Relaxed structures: R-3 CaSnO3(01-12) on I-42d CuGaSe2(101)

2 cells of CaSnO3(01-12) on 2 of CuGaSe2(101), with [2-1-10] along [010]; the film is strained by +3.2% and +1.7% in the plane and −1.9% along its normal. The learned potential PET-MAD placed the film on the substrate, for up to three pairs of terminations. DFT then relaxed up to 6 Å on each side of the interface, with the rest of the substrate held and the rest of the film rigid, and the same atoms of each slab alone.

The interface (20 Ca, 20 Cu, 20 Ga, 60 O, 40 Se and 20 Sn atoms), relaxed in r2SCAN+rVV10:
180
Lattice="5.5943 0 0 0 12.3769 0 0 0 57.6" pbc="T T F"
Se 3.815 1.667 6.898
Se 1.018 7.855 6.898
Cu 5.514 0.382 7.588
Cu 2.717 6.571 7.588
Cu 5.272 2.949 8.184
Cu 2.475 9.137 8.184
Se 4.3 5.226 8.481
Se 1.503 11.415 8.481
Ga 2.882 1.01 8.989
Ga 0.085 7.199 8.989
Se 1.42 2.841 9.734
Se 4.217 9.029 9.734
Ga 2.802 4.752 10.331
Ga 0.004 10.941 10.331
Se 4.192 0.419 10.969
Se 1.395 6.607 10.969
Cu 5.589 2.265 11.573
Cu 2.792 8.454 11.573
Se 4.217 4.126 12.197
Se 1.42 10.314 12.197
Cu 0 5.989 12.82
Cu 2.797 12.177 12.82
Se 1.399 1.654 13.425
Se 4.196 7.842 13.425
Ga 2.797 3.527 14.068
Ga 0 9.715 14.068
Se 1.377 5.39 14.692
Se 4.174 11.579 14.692
Ga 0 1.065 15.315
Ga 2.797 7.253 15.315
Se 4.196 2.938 15.958
Se 1.399 9.126 15.958
Cu 0 4.791 16.563
Cu 2.797 10.98 16.563
Se 1.42 0.466 17.187
Se 4.217 6.654 17.187
Cu 2.797 2.329 17.811
Cu 0 8.518 17.811
Se 1.399 4.183 18.415
Se 4.196 10.371 18.415
Ga 2.797 6.055 19.058
Ga 0 12.244 19.058
Se 4.174 1.73 19.682
Se 1.377 7.919 19.682
Ga 0 3.593 20.306
Ga 2.797 9.782 20.306
Se 4.196 5.466 20.949
Se 1.399 11.655 20.949
Cu 2.797 1.131 21.553
Cu 0 7.32 21.553
Se 1.42 2.994 22.177
Se 4.217 9.183 22.177
Cu 2.797 4.858 22.801
Cu 0 11.046 22.801
Se 4.196 0.523 23.405
Se 1.399 6.711 23.405
Ga 0 2.396 24.048
Ga 2.797 8.584 24.048
Se 4.174 4.259 24.672
Se 1.377 10.447 24.672
Ga 0 6.122 25.296
Ga 2.797 12.31 25.296
Se 1.413 1.798 25.938
Se 4.19 7.995 25.954
Cu 2.815 3.647 26.552
Cu 0.026 9.829 26.589
Se 1.483 5.548 27.124
Se 4.155 11.685 27.151
Cu 0.038 1.125 27.782
Cu 2.847 7.389 27.859
Se 4.368 3.077 28.293
Se 1.248 9.085 28.566
Ga 2.442 11.141 28.853
Ga 0.16 4.936 29.03
Se 1.474 0.763 29.726
Se 4.099 6.599 29.751
Ga 3.2 2.468 30.267
Ga 5.018 8.713 30.349
Se 4.202 10.934 30.399
Se 1.576 4.138 30.849
O 4.136 2.443 31.935
O 4.91 8.59 32.245
Ca 0.928 1.292 32.653
O 5.364 5.373 32.816
Ca 1.121 7.348 32.77
O 0.111 11.519 32.75
Sn 3.724 4.199 32.967
Sn 3.995 10.411 32.954
O 2.621 5.781 33.645
O 2.323 9.28 33.612
O 2.787 11.968 33.605
O 2.108 3.1 33.795
Sn 0.938 4.692 34.42
Sn 1.139 10.906 34.375
Ca 3.934 7.57 34.481
Ca 3.825 1.359 34.57
O 4.781 3.576 34.67
O 4.933 9.87 34.738
O 0.399 0.546 34.95
O 0.382 6.714 34.975
O 1.672 4.771 36.33
O 1.76 10.981 36.316
O 2.863 7.732 36.528
O 2.84 1.575 36.567
Ca 3.8 3.905 36.742
Ca 3.854 10.086 36.733
Sn 1.037 0.579 36.865
Sn 1.05 6.767 36.878
O 5.489 2.176 37.518
O 5.489 8.364 37.518
O 4.972 5.694 37.689
O 4.972 11.882 37.689
Sn 3.833 1.115 38.347
Sn 3.833 7.304 38.347
Ca 1.045 3.964 38.478
Ca 1.045 10.152 38.478
O 2.041 0.112 38.662
O 2.041 6.3 38.662
O 3.151 3.082 38.891
O 3.151 9.271 38.891
O 4.516 1.206 40.281
O 4.516 7.395 40.281
O 0.031 4.177 40.511
O 0.031 10.365 40.511
Ca 1.026 0.324 40.695
Ca 1.026 6.513 40.695
Sn 3.832 3.172 40.826
Sn 3.832 9.361 40.826
O 2.692 4.783 41.482
O 2.692 10.971 41.482
O 2.175 2.112 41.653
O 2.175 8.3 41.653
Sn 1.036 3.722 42.311
Sn 1.036 9.911 42.311
Ca 3.842 0.383 42.442
Ca 3.842 6.571 42.442
O 4.838 2.719 42.626
O 4.838 8.907 42.626
O 0.353 5.689 42.855
O 0.353 11.878 42.855
O 1.719 3.813 44.245
O 1.719 10.002 44.245
O 2.828 0.595 44.475
O 2.828 6.784 44.475
Ca 3.823 2.931 44.659
Ca 3.823 9.12 44.659
Sn 1.035 5.779 44.79
Sn 1.035 11.968 44.79
O 5.489 1.201 45.447
O 5.489 7.39 45.447
O 4.972 4.719 45.617
O 4.972 10.908 45.617
Sn 3.829 0.126 46.279
Sn 3.829 6.315 46.279
Ca 1.057 2.986 46.356
Ca 1.057 9.175 46.356
O 2.028 5.321 46.589
O 2.028 11.509 46.589
O 3.121 2.072 46.84
O 3.121 8.261 46.84
O 4.468 0.17 48.225
O 4.468 6.358 48.225
O 5.591 3.134 48.294
O 5.591 9.323 48.294
Ca 1.046 5.569 48.651
Ca 1.046 11.758 48.651
Sn 3.821 2.163 48.774
Sn 3.821 8.352 48.774
O 2.723 3.798 49.451
O 2.723 9.986 49.451
O 2.174 1.162 49.68
O 2.174 7.35 49.68
Sn 0.949 2.789 50.076
Sn 0.949 8.977 50.076
Ca 3.977 5.606 50.428
Ca 3.977 11.795 50.428
O 4.913 1.636 50.484
O 4.913 7.824 50.484
O 0.34 4.573 50.697
O 0.34 10.761 50.697

The strained slab of R-3 CaSnO3(01-12) alone (20 Ca, 60 O and 20 Sn atoms), relaxed in r2SCAN+rVV10:
100
Lattice="5.5943 0 0 0 12.3769 0 0 0 32" pbc="T T F"
O 4.535 2.312 6.884
O 4.535 8.5 6.884
O 5.544 5.245 7.087
O 5.544 11.434 7.087
Ca 0.893 1.276 7.152
Ca 0.893 7.464 7.152
Sn 3.92 4.091 7.502
Sn 3.92 10.28 7.502
O 2.698 5.718 7.886
O 2.698 11.906 7.886
O 2.145 3.088 8.117
O 2.145 9.277 8.117
Sn 1.05 4.724 8.792
Sn 1.05 10.913 8.792
Ca 3.821 1.305 8.924
Ca 3.821 7.494 8.924
O 0.404 0.532 9.345
O 4.866 3.769 9.279
O 0.403 6.721 9.345
O 4.867 9.958 9.279
O 1.749 4.819 10.722
O 1.749 11.007 10.722
O 2.838 1.56 10.98
O 2.838 7.749 10.98
Ca 3.808 3.899 11.22
Ca 3.808 10.087 11.22
Sn 1.038 0.57 11.291
Sn 1.038 6.759 11.291
O 5.489 2.166 11.95
O 5.489 8.354 11.95
O 4.972 5.683 12.12
O 4.972 11.872 12.12
Sn 3.833 1.105 12.778
Sn 3.833 7.294 12.778
Ca 1.044 3.954 12.91
Ca 1.044 10.142 12.91
O 2.04 0.102 13.093
O 2.04 6.29 13.093
O 3.15 3.072 13.323
O 3.15 9.261 13.323
O 4.515 1.196 14.713
O 4.515 7.385 14.713
O 0.03 4.167 14.943
O 0.03 10.355 14.943
Ca 1.026 0.314 15.127
Ca 1.026 6.503 15.127
Sn 3.832 3.162 15.258
Sn 3.832 9.351 15.258
O 2.691 4.773 15.914
O 2.691 10.961 15.914
O 2.174 2.102 16.084
O 2.174 8.29 16.084
Sn 1.036 3.712 16.742
Sn 1.036 9.901 16.742
Ca 3.841 0.372 16.874
Ca 3.841 6.561 16.874
O 4.837 2.709 17.058
O 4.837 8.897 17.058
O 0.353 5.679 17.287
O 0.353 11.868 17.287
O 1.718 3.803 18.677
O 1.718 9.992 18.677
O 2.827 0.585 18.907
O 2.827 6.774 18.907
Ca 3.823 2.921 19.091
Ca 3.823 9.11 19.091
Sn 1.035 5.769 19.222
Sn 1.035 11.958 19.222
O 5.489 1.191 19.878
O 5.489 7.38 19.878
O 4.972 4.709 20.049
O 4.972 10.897 20.049
Sn 3.828 0.116 20.711
Sn 3.828 6.305 20.711
Ca 1.057 2.976 20.788
Ca 1.057 9.165 20.788
O 2.027 5.311 21.02
O 2.027 11.499 21.02
O 3.121 2.062 21.271
O 3.121 8.251 21.271
O 4.468 0.159 22.657
O 5.59 3.124 22.726
O 4.468 6.348 22.657
O 5.59 9.313 22.726
Ca 1.045 5.559 23.082
Ca 1.045 11.748 23.082
Sn 3.82 2.153 23.205
Sn 3.82 8.342 23.205
O 2.722 3.788 23.883
O 2.722 9.976 23.883
O 2.173 1.152 24.111
O 2.173 7.34 24.111
Sn 0.949 2.779 24.508
Sn 0.949 8.967 24.508
O 4.912 1.626 24.916
Ca 3.976 5.596 24.859
O 4.912 7.814 24.916
Ca 3.976 11.784 24.859
O 0.339 4.563 25.128
O 0.339 10.751 25.128

The interface (20 Ca, 20 Cu, 20 Ga, 60 O, 40 Se and 20 Sn atoms), relaxed in r2SCAN+rVV10:
180
Lattice="5.5943 0 0 0 12.3769 0 0 0 57.6" pbc="T T F"
Se 4.212 5.305 6.925
Se 1.415 11.493 6.925
Se 1.314 2.914 7.936
Se 4.111 9.103 7.936
Ga 2.404 0.838 8.113
Ga 5.201 7.027 8.113
Ga 2.785 4.657 8.71
Ga 5.582 10.845 8.71
Se 4.281 0.423 9.489
Se 1.484 6.612 9.489
Cu 0.112 2.336 9.929
Cu 2.91 8.524 9.929
Se 4.198 4.105 10.626
Se 1.401 10.294 10.626
Cu 5.562 5.978 11.242
Cu 2.765 12.167 11.242
Se 1.393 1.666 11.86
Se 4.191 7.855 11.86
Ga 2.797 3.527 12.501
Ga 0 9.715 12.501
Se 1.377 5.39 13.125
Se 4.174 11.579 13.125
Ga 0 1.065 13.749
Ga 2.797 7.253 13.749
Se 4.196 2.938 14.392
Se 1.399 9.126 14.392
Cu 0 4.791 14.996
Cu 2.797 10.98 14.996
Se 1.42 0.466 15.62
Se 4.217 6.654 15.62
Cu 2.797 2.329 16.244
Cu 0 8.518 16.244
Se 1.399 4.183 16.848
Se 4.196 10.371 16.848
Ga 2.797 6.055 17.491
Ga 0 12.244 17.491
Se 4.174 1.73 18.115
Se 1.377 7.919 18.115
Ga 0 3.593 18.739
Ga 2.797 9.782 18.739
Se 4.196 5.466 19.382
Se 1.399 11.655 19.382
Cu 2.797 1.131 19.987
Cu 0 7.32 19.987
Se 1.42 2.994 20.61
Se 4.217 9.183 20.61
Cu 2.797 4.858 21.234
Cu 0 11.046 21.234
Se 4.196 0.523 21.839
Se 1.399 6.711 21.839
Ga 0 2.396 22.482
Ga 2.797 8.584 22.482
Se 4.174 4.259 23.105
Se 1.377 10.447 23.105
Ga 0 6.122 23.729
Ga 2.797 12.31 23.729
Se 1.399 1.806 24.372
Se 4.196 7.995 24.372
Cu 2.797 3.66 24.977
Cu 0 9.848 24.977
Se 1.42 5.523 25.601
Se 4.217 11.711 25.601
Cu 2.777 7.379 26.195
Cu 0.046 1.169 26.265
Se 4.264 3.062 26.777
Se 1.379 9.236 26.801
Ga 5.592 4.966 27.513
Ga 2.785 11.092 27.45
Se 1.498 0.638 28.108
Se 4.037 6.758 28.117
Ga 5.535 8.569 28.614
Ga 2.919 2.588 28.724
Se 1.642 4.575 29.302
Se 4.113 10.429 29.374
Cu 5.281 0.055 29.465
Cu 3.002 6.603 30.311
Se 4.539 2.039 30.425
Se 0.807 7.855 30.644
Cu 2.621 9.318 30.756
Cu 1.037 2.941 30.88
O 3.316 6.37 32.275
O 2.002 3.04 32.538
O 3.068 0.071 32.575
Ca 1.178 5.372 32.667
Ca 1.124 11.551 32.735
O 2.472 9.421 32.755
Sn 3.751 1.906 32.957
Sn 4.055 8.122 32.994
O 4.936 3.581 33.492
O 5.215 9.745 33.467
O 5.508 0.937 33.71
O 0.099 7.108 33.768
Sn 0.992 2.586 34.351
Sn 1.23 8.755 34.396
Ca 3.888 11.449 34.434
Ca 3.88 5.336 34.523
O 2.993 7.73 34.737
O 2.813 1.754 34.781
O 1.701 4.578 34.856
O 1.768 10.733 34.941
O 0.366 2.68 36.297
O 0.449 8.818 36.29
O 4.897 5.601 36.531
O 4.886 11.76 36.517
Ca 3.903 1.727 36.718
Sn 1.103 4.605 36.836
Ca 3.953 7.935 36.764
Sn 1.099 10.797 36.858
O 2.249 0.014 37.495
O 2.249 6.202 37.495
O 2.766 3.531 37.666
O 2.766 9.72 37.666
Sn 3.905 5.141 38.324
Sn 3.905 11.33 38.324
Ca 1.099 1.802 38.455
Ca 1.099 7.99 38.455
O 0.103 4.138 38.639
O 0.103 10.327 38.639
O 4.588 0.92 38.868
O 4.588 7.109 38.868
O 3.222 5.233 40.258
O 3.222 11.421 40.258
O 2.113 2.015 40.488
O 2.113 8.203 40.488
Ca 1.118 4.351 40.672
Ca 1.118 10.539 40.672
Sn 3.906 1.01 40.803
Sn 3.906 7.199 40.803
O 5.046 2.621 41.459
O 5.046 8.809 41.459
O 5.563 6.138 41.63
O 5.563 12.327 41.63
Sn 1.107 1.56 42.288
Sn 1.107 7.749 42.288
Ca 3.896 4.409 42.419
Ca 3.896 10.597 42.419
O 2.901 0.557 42.603
O 2.901 6.745 42.603
O 1.79 3.527 42.832
O 1.79 9.716 42.832
O 0.425 1.651 44.222
O 0.425 7.84 44.222
O 4.91 4.622 44.452
O 4.91 10.81 44.452
Ca 3.915 0.769 44.636
Ca 3.915 6.958 44.636
Sn 1.109 3.617 44.767
Sn 1.109 9.806 44.767
O 2.249 5.228 45.423
O 2.249 11.416 45.423
O 2.766 2.557 45.594
O 2.766 8.745 45.594
Ca 1.087 0.824 46.333
Sn 3.909 4.152 46.256
Ca 1.087 7.013 46.333
Sn 3.909 10.341 46.256
O 0.116 3.159 46.566
O 0.116 9.347 46.566
O 4.617 6.099 46.817
O 4.617 12.287 46.817
O 3.27 4.196 48.202
O 3.27 10.384 48.202
O 2.147 0.972 48.271
O 2.147 7.161 48.271
Ca 1.098 3.407 48.628
Ca 1.098 9.596 48.628
Sn 3.918 0.001 48.751
Sn 3.918 6.19 48.751
O 5.015 1.636 49.428
O 5.015 7.824 49.428
O 5.565 5.188 49.657
O 5.565 11.376 49.657
Sn 1.195 0.627 50.053
Sn 1.195 6.815 50.053
Ca 3.762 3.444 50.405
Ca 3.762 9.632 50.405
O 2.825 5.662 50.461
O 2.825 11.851 50.461
O 1.804 2.41 50.673
O 1.804 8.599 50.673
